Relaxed point defects in La2AgSi3 (Fmmm)

Each is one defect in a periodic cell, named by the atoms that it adds and removes. Nearby atoms may have rearranged, and its site needn't be the most stable one. Unless it was free, the lattice is the bulk crystal's, which may come from another functional.

P in place of one La atom (Ag10La19PSi30), relaxed in r2SCAN:
60
Lattice="-8.413 4.4457 7.2608 -8.413 4.4457 -7.2608 21.0325 -22.2287 0" pbc="T T T"
Si 8.431 -13.342 -4.851
Si 4.188 -8.887 -4.851
Si 0.063 -4.137 -4.886
Si -4.207 0 -4.864
Si -8.476 4.137 -4.886
La 10.546 -15.571 -3.593
La 6.31 -11.114 -3.6
La 2.074 -6.657 -3.593
La -2.113 -2.231 -3.611
La -6.3 2.231 -3.611
Ag 12.673 -17.734 -2.421
Ag 8.427 -13.345 -2.377
Ag 4.193 -8.883 -2.377
Ag -0.054 -4.494 -2.421
Ag -4.207 0 -2.385
Si 6.26 -13.376 -1.176
Si 6.359 -8.852 -1.176
Si 2.132 -4.482 -1.17
Si -6.346 0.036 -1.165
Si -2.067 -0.036 -1.165
Si -10.545 4.482 -1.17
Si 14.79 -17.761 -1.144
Si 10.55 -13.303 -1.139
Si 2.069 -8.926 -1.139
Si -2.17 -4.468 -1.144
La 16.837 -19.956 0.037
La 12.619 -15.48 0.025
La 4.197 -11.201 0.007
La 8.422 -11.027 0.007
La 0 -6.748 0.025
La 4.22 -6.624 0.034
La -4.217 -2.272 0.037
La -0.027 -2.196 -0.033
La -8.386 2.196 -0.033
La -12.633 6.624 0.034
Si 14.785 -17.801 1.218
Si 6.201 -13.325 1.195
Si 10.532 -13.332 1.226
Si 2.088 -8.896 1.226
Si 6.418 -8.904 1.195
Si -2.165 -4.428 1.218
Si 2.145 -4.419 1.205
Si -6.345 -0.045 1.21
Si -2.068 0.045 1.21
Si -10.558 4.419 1.205
P 6.31 -11.114 2.188
Ag 12.624 -17.769 2.412
Ag -0.004 -4.459 2.412
Ag -4.207 0 2.441
Ag 8.346 -13.272 2.467
Ag 4.274 -8.957 2.467
La 10.489 -15.543 3.645
La 2.13 -6.685 3.645
La -2.126 -2.229 3.686
La -6.287 2.229 3.686
Si 12.607 -17.765 4.891
Si 0.013 -4.464 4.891
Si -4.207 0 4.918
Si 8.43 -13.382 4.957
Si 4.19 -8.847 4.957

P in place of one Ag atom (Ag9La20PSi30), relaxed in r2SCAN:
60
Lattice="-8.413 4.4457 7.2608 -8.413 4.4457 -7.2608 21.0325 -22.2287 0" pbc="T T T"
Si -8.413 4.446 -4.955
Si 8.432 -13.356 -4.888
Si 4.216 -8.909 -4.883
Si -0.01 -4.428 -4.883
Si -4.226 0.019 -4.888
La 6.321 -11.122 -3.65
La -2.114 -2.215 -3.65
La 10.619 -15.671 -3.566
La 2.103 -6.669 -3.619
La -6.412 2.334 -3.566
Ag 8.445 -13.368 -2.423
Ag 4.249 -8.871 -2.415
Ag -0.042 -4.466 -2.415
Ag -4.239 0.031 -2.423
P -8.413 4.446 -2.125
Si 14.826 -17.787 -1.182
Si 10.573 -13.351 -1.189
Si 6.287 -13.342 -1.219
Si 2.106 -8.884 -1.192
Si 6.37 -8.877 -1.186
Si -2.163 -4.461 -1.186
Si 2.1 -4.454 -1.192
Si -6.366 0.014 -1.189
Si -2.081 0.005 -1.219
Si -10.619 4.45 -1.182
La 16.839 -19.935 -0.008
La 12.622 -15.561 -0.046
La 4.218 -11.193 -0.018
La 8.409 -11.066 0.001
La -0.002 -6.742 -0.002
La 4.208 -6.595 -0.002
La -4.202 -2.271 0.001
La -0.012 -2.145 -0.018
La -8.416 2.224 -0.046
La -12.632 6.598 -0.008
Si 14.779 -17.788 1.196
Si 6.279 -13.344 1.156
Si 10.577 -13.332 1.178
Si 2.075 -8.9 1.179
Si 6.358 -8.905 1.183
Si -2.151 -4.432 1.183
Si 2.131 -4.437 1.179
Si -6.371 -0.005 1.178
Si -2.072 0.007 1.156
Si -10.572 4.451 1.196
Ag 8.422 -13.335 2.393
Ag 4.214 -8.935 2.408
Ag -0.007 -4.402 2.408
Ag -4.215 -0.002 2.393
Ag -8.413 4.446 2.398
La 10.525 -15.547 3.619
La 2.103 -6.669 3.612
La -6.318 2.21 3.619
La 6.211 -11.226 3.702
La -2.005 -2.111 3.702
Si 8.462 -13.344 4.882
Si 4.208 -8.803 4.879
Si -0.002 -4.534 4.879
Si -4.255 0.007 4.882
Si -8.413 4.446 4.874

P in place of one Si atom (Ag10La20PSi29), relaxed in r2SCAN:
60
Lattice="-8.413 4.4457 7.2608 -8.413 4.4457 -7.2608 21.0325 -22.2287 0" pbc="T T T"
Si 8.414 -13.339 -4.882
Si 4.204 -8.892 -4.88
Si 0 -4.446 -4.881
Si -4.208 0.004 -4.884
Si -8.424 4.445 -4.868
La 10.525 -15.562 -3.636
La 6.313 -11.112 -3.623
La 2.101 -6.668 -3.634
La -2.104 -2.222 -3.628
La -6.312 2.232 -3.644
Ag 12.623 -17.783 -2.394
Ag 8.423 -13.339 -2.402
Ag 4.21 -8.893 -2.398
Ag -0.002 -4.447 -2.399
Ag -4.211 0.006 -2.404
Si 14.766 -17.783 -1.181
Si 6.279 -13.338 -1.195
Si 10.567 -13.336 -1.189
Si 2.06 -8.895 -1.192
Si 6.355 -8.883 -1.184
Si -2.144 -4.449 -1.185
Si 2.146 -4.449 -1.185
Si -6.353 -0.005 -1.185
Si -2.064 0.001 -1.187
Si -10.559 4.452 -1.184
La 16.827 -19.945 0
La 12.62 -15.497 0.001
La 4.215 -11.192 0.005
La 8.407 -11.056 0.001
La -0.001 -6.732 0
La 4.209 -6.603 0.001
La -4.206 -2.286 -0.002
La 0.01 -2.145 0.005
La -8.412 2.158 0.003
La -12.627 6.611 0.003
Si 14.767 -17.782 1.19
P 6.227 -13.339 1.163
Si 10.559 -13.336 1.176
Si 2.062 -8.89 1.182
Si 6.354 -8.887 1.186
Si -2.147 -4.449 1.185
Si 2.145 -4.449 1.186
Si -6.354 -0.004 1.185
Si -2.064 0.003 1.183
Si -10.559 4.446 1.188
Ag 12.621 -17.782 2.405
Ag 8.415 -13.338 2.4
Ag 4.208 -8.894 2.398
Ag 0 -4.443 2.401
Ag -4.21 0.001 2.405
La 10.515 -15.56 3.632
La 6.31 -11.125 3.618
La 2.106 -6.668 3.632
La -2.097 -2.222 3.627
La -6.31 2.22 3.642
Si 8.404 -13.337 4.884
Si 4.214 -8.893 4.879
Si 0.004 -4.447 4.884
Si -4.206 0.003 4.886
Si -8.416 4.446 4.889
